Relaxed point defects in In2ZnSnN4 (Pmn21)

Each is one defect in a periodic cell, named by the atoms that it adds and removes. Nearby atoms may have rearranged, and its site needn't be the most stable one. Unless it was free, the lattice is the bulk crystal's, which may come from another functional.

In in place of one N atom (In17N31Sn8Zn8, charge +4), loosely relaxed in r2SCAN+rVV10:
64
Lattice="6.894 5.9829 -5.5825 6.894 -5.9829 -5.5825 -6.894 5.9829 -5.5825" pbc="T T T"
N 6.89 5.024 -14.698
In 5.176 4.033 -13.959
In 8.604 4.033 -13.959
Sn 3.483 6.924 -13.919
N 3.45 0.922 -11.881
N 10.333 0.923 -11.882
N 1.806 3.974 -11.942
N 3.447 6.877 -11.863
N 5.162 4.005 -11.798
N 8.619 4.005 -11.797
N 1.72 10.039 -11.803
N 6.891 1.005 -11.548
In 1.702 1.958 -11.186
Zn 3.422 4.968 -11.179
Sn 6.891 4.974 -11.166
In 1.782 8.013 -11.236
In 5.049 2.01 -11.018
In 8.733 2.01 -11.017
In -0.002 6.073 -9.52
N 3.373 -0.928 -9.181
N 10.408 -0.928 -9.181
N 3.35 4.993 -9.127
N 6.89 5.021 -9.105
N -1.704 1.922 -9.012
N 1.697 1.921 -9.013
N -1.61 7.824 -8.988
N 1.604 7.824 -8.99
N 6.89 -1.005 -8.873
N 5.133 1.939 -8.875
N 8.648 1.939 -8.874
In 4.972 -2.129 -8.563
In 8.808 -2.129 -8.563
Zn 6.89 1.096 -8.525
Zn -0.004 0.942 -8.403
In 5.146 4.039 -8.372
In 8.635 4.039 -8.372
Sn 3.401 6.898 -8.351
Sn 3.405 0.941 -8.336
In -1.731 3.908 -8.285
In 1.725 3.908 -8.285
Sn -3.408 6.897 -8.35
Zn -0.001 7.769 -7.704
Sn 6.891 -1.128 -6.587
N 5.082 -2.008 -6.36
N -0.003 0.881 -6.378
N 6.891 -5.05 -6.35
N 3.441 0.894 -6.28
N 5.167 4.056 -6.221
N -1.706 4.024 -6.119
N 1.7 4.023 -6.12
N 6.891 0.846 -6.035
In 5.107 2.031 -5.653
In 5.186 -4.024 -5.603
Zn 3.465 -1.015 -5.595
In -1.693 1.894 -5.604
In 1.687 1.893 -5.604
Zn -3.475 5.008 -5.619
Zn 3.469 5.008 -5.62
Sn 6.891 5.016 -5.592
Sn -0.003 5.005 -5.471
N 3.536 -0.99 -3.544
N -1.762 1.813 -3.457
N 1.757 1.813 -3.457
Zn -0.003 0.947 -2.791

In in place of one N atom (In17N31Sn8Zn8, charge -2), loosely relaxed in r2SCAN+rVV10:
64
Lattice="6.894 5.9829 -5.5825 6.894 -5.9829 -5.5825 -6.894 5.9829 -5.5825" pbc="T T T"
N 6.895 4.939 -14.824
In 5.208 4.004 -13.869
In 8.582 4.005 -13.868
Sn 3.505 6.967 -13.893
N 3.467 0.892 -11.895
N 6.897 0.906 -11.891
N 10.325 0.893 -11.891
N 1.717 4.141 -11.814
N 3.348 6.919 -11.831
N 1.775 9.997 -11.842
N 5.124 3.908 -11.704
N 8.666 3.91 -11.703
In 1.828 2.081 -11.355
Zn 3.469 5.002 -11.152
In 5.176 1.882 -11.107
In 8.616 1.883 -11.106
Sn 6.894 4.94 -11.091
Sn 0.001 5.034 -11.105
In 1.676 7.976 -11.13
Zn 0.012 0.982 -9.389
N -1.788 1.986 -9.183
N 1.803 1.992 -9.196
N 3.387 -0.93 -9.073
N 6.894 -0.923 -9.101
N 10.403 -0.929 -9.072
N 3.413 5.023 -9.121
N 5.165 1.878 -8.955
N 8.628 1.878 -8.953
N 0.001 5.036 -9.04
N 6.895 5.017 -8.98
N -1.694 7.93 -8.976
N 1.697 7.931 -8.975
In 5.151 -1.899 -8.369
In 8.639 -1.899 -8.373
In 5.122 3.956 -8.414
In 8.669 3.956 -8.413
Sn -3.383 6.916 -8.352
Sn 3.392 0.984 -8.315
Zn 6.896 0.978 -8.328
In -1.718 3.957 -8.312
In 1.719 3.956 -8.312
Sn 3.385 6.917 -8.349
Zn 0.002 6.96 -8.335
In -0.003 1.149 -6.951
N 3.55 0.936 -6.252
N 6.895 0.944 -6.3
N 5.122 4.015 -6.259
N 6.896 -5.032 -6.16
N 5.18 -1.845 -6.228
N -1.821 4.168 -6.152
N 1.825 4.167 -6.151
In 5.072 -3.905 -5.763
Sn 6.896 4.895 -5.728
Zn 3.427 -0.981 -5.572
Sn 0.001 4.97 -5.582
In 5.221 1.993 -5.548
Zn -3.518 5.035 -5.522
Zn 3.521 5.035 -5.52
In -1.87 2.078 -5.416
In 1.873 2.077 -5.424
N 3.483 -0.961 -3.54
N 1.763 1.964 -3.25
N -1.762 1.965 -3.243
Zn 0.001 0.987 -2.763

In in place of one N atom (In17N31Sn8Zn8, charge +3, atomic moments summing to 0.7 μB), relaxed in r2SCAN+rVV10:
64
Lattice="6.894 5.9829 -5.5825 6.894 -5.9829 -5.5825 -6.894 5.9829 -5.5825" pbc="T T T"
N 6.896 4.885 -14.804
In 5.173 3.96 -13.933
In 8.619 3.96 -13.933
Sn 3.479 6.938 -13.921
N 6.895 0.945 -11.909
N 3.465 0.915 -11.838
N 10.326 0.915 -11.841
N 5.161 4 -11.763
N 8.633 3.999 -11.763
N 3.515 6.916 -11.845
N 1.796 9.952 -11.839
N 1.738 4.1 -11.735
In 1.8 2.05 -11.268
Sn 6.897 4.983 -11.166
In 1.718 7.908 -11.158
In 5.193 1.948 -11.126
In 8.598 1.947 -11.127
Sn 0.002 5.027 -11.098
Zn 3.492 4.998 -11.136
Zn -0.003 0.825 -9.599
N 3.421 -0.949 -9.088
N 6.896 -0.933 -9.074
N 10.371 -0.949 -9.088
N 3.447 5.032 -9.113
N 6.896 5.051 -9.076
N 5.143 1.902 -8.97
N 8.647 1.902 -8.97
N 0.001 5.053 -9.044
N -1.727 7.896 -8.998
N 1.73 7.896 -8.998
N -1.625 1.911 -8.928
N 1.626 1.909 -8.926
Zn 6.895 0.982 -8.36
In -1.733 4.04 -8.357
In 1.736 4.04 -8.358
In 5.149 3.971 -8.415
In 8.642 3.971 -8.415
Zn 0.001 6.98 -8.358
In 5.168 -1.903 -8.307
In 8.624 -1.902 -8.305
Sn 3.418 0.955 -8.339
Sn -3.406 6.916 -8.315
Sn 3.41 6.916 -8.317
In 0.005 1.448 -7.214
N 3.383 0.934 -6.263
N 6.896 0.924 -6.329
N 5.102 3.97 -6.256
N 5.16 -1.882 -6.155
N -1.754 4.124 -6.187
N 1.758 4.124 -6.188
N 6.895 -5.096 -6.147
In 5.095 -3.931 -5.687
Sn 6.896 4.788 -5.736
Zn 3.407 -0.984 -5.554
In 5.18 1.925 -5.575
Zn -3.496 5.017 -5.538
Sn 0.002 5.039 -5.549
Zn 3.5 5.018 -5.538
In -1.946 2.191 -5.338
In 1.954 2.194 -5.336
N 3.45 -0.95 -3.531
N -1.728 1.956 -3.254
N 1.732 1.956 -3.252
Zn 0.001 0.966 -2.736

In in place of one Zn atom (In17N32Sn8Zn7, charge +1), relaxed in r2SCAN+rVV10:
64
Lattice="6.894 5.9829 -5.5825 6.894 -5.9829 -5.5825 -6.894 5.9829 -5.5825" pbc="T T T"
N 6.897 4.968 -14.708
In 5.146 3.966 -13.953
In 8.647 3.966 -13.952
N 3.459 0.928 -11.89
N 6.896 0.94 -11.925
N 10.335 0.928 -11.89
N 3.457 6.919 -11.888
N 5.174 4.047 -11.791
N 8.62 4.045 -11.791
N 1.733 4.061 -11.8
N 1.738 10.018 -11.796
In 1.746 1.999 -11.218
In 5.182 1.975 -11.172
In 8.611 1.974 -11.172
Sn 0.004 5.014 -11.166
Zn 3.454 5.001 -11.171
In 1.72 7.955 -11.168
Sn 6.897 4.987 -11.129
N 3.441 -0.94 -9.127
N 6.897 -0.927 -9.101
N 10.352 -0.94 -9.126
N 0.003 5.04 -9.098
N 3.464 5.044 -9.135
N 6.897 5.048 -9.071
N 5.189 1.938 -9.009
N 8.604 1.936 -9.008
N -1.785 1.98 -9.037
N 1.79 1.98 -9.037
N -1.72 7.904 -9.006
N 1.725 7.903 -9.006
In 5.175 -1.967 -8.381
In 8.618 -1.967 -8.38
In 0.002 0.994 -8.393
Sn 3.489 0.965 -8.37
Zn 6.896 0.987 -8.376
Sn 10.304 0.965 -8.369
In -1.741 4.045 -8.371
In 1.746 4.044 -8.371
In 5.166 3.994 -8.376
In 8.628 3.993 -8.377
Sn -3.446 6.947 -8.373
Sn 3.452 6.947 -8.373
Zn 0.002 6.963 -8.379
N 6.897 -5.039 -6.301
N 0.004 0.948 -6.252
N 3.443 0.937 -6.307
N 6.897 0.94 -6.337
N 5.168 -1.922 -6.218
N -1.722 4.045 -6.211
N 1.728 4.045 -6.21
N 5.162 4.036 -6.213
In 5.155 -3.984 -5.636
Zn 3.446 -0.983 -5.589
In 5.18 1.972 -5.586
Zn -3.447 4.999 -5.585
Sn 0.003 5.017 -5.583
Zn 3.452 4.999 -5.585
Sn 6.897 4.988 -5.624
In -1.744 2.001 -5.548
In 1.752 2 -5.548
N 3.435 -0.939 -3.553
N -1.716 1.944 -3.394
N 1.722 1.944 -3.394
Zn 0.003 0.988 -2.781

In in place of one Sn atom (In17N32Sn7Zn8, charge -1), relaxed in r2SCAN+rVV10:
64
Lattice="6.894 5.9829 -5.5825 6.894 -5.9829 -5.5825 -6.894 5.9829 -5.5825" pbc="T T T"
N 6.895 5.044 -14.678
In 5.162 4.005 -13.959
In 8.627 4.005 -13.958
Sn 3.446 6.95 -13.952
N 3.454 0.922 -11.889
N 10.336 0.923 -11.889
N 6.895 0.956 -11.901
N 3.45 6.919 -11.884
N 1.793 4.014 -11.807
N 5.179 4.051 -11.794
N 8.611 4.051 -11.794
N 1.733 10.036 -11.785
In 1.726 1.99 -11.173
In 5.167 1.987 -11.173
In 8.622 1.987 -11.174
In 0.002 5.018 -11.163
Zn 3.442 4.988 -11.173
Sn 6.895 5.014 -11.159
In 1.707 7.956 -11.17
Sn 0 10.996 -11.164
N 3.451 -0.941 -9.127
N 6.895 -0.934 -9.108
N 10.338 -0.941 -9.128
N 3.453 5.038 -9.123
N 6.894 5.041 -9.09
N -1.721 1.929 -8.999
N 1.722 1.929 -8.999
N 5.163 1.941 -9.012
N 8.625 1.94 -9.012
N 0.001 5.057 -9.02
N -1.727 7.925 -8.997
N 1.727 7.926 -8.997
In 5.173 -1.982 -8.36
In 8.616 -1.982 -8.36
Zn 0 0.985 -8.377
Sn 3.449 0.967 -8.369
Zn 6.896 0.987 -8.373
In -1.716 4.004 -8.385
In 1.717 4.004 -8.385
In 5.165 3.997 -8.368
In 8.623 3.997 -8.367
Sn 3.45 6.95 -8.373
Zn 0 6.96 -8.37
N 6.895 1.009 -6.369
N 6.895 -5.042 -6.329
N 0.001 0.941 -6.332
N 3.446 0.936 -6.301
N 5.104 -1.969 -6.225
N -1.729 4.039 -6.205
N 1.732 4.039 -6.206
N 5.163 4.053 -6.204
In 5.17 -3.993 -5.591
Zn 3.455 -0.994 -5.59
In -1.72 1.981 -5.585
In 1.723 1.981 -5.585
In 5.189 1.973 -5.587
Zn -3.442 4.996 -5.584
Sn 0.002 5.014 -5.596
Zn 3.444 4.997 -5.584
N 3.442 -0.946 -3.54
N -1.717 1.931 -3.424
N 1.719 1.931 -3.424
Zn 0.001 0.983 -2.789
Sn 3.445 0.967 -2.791
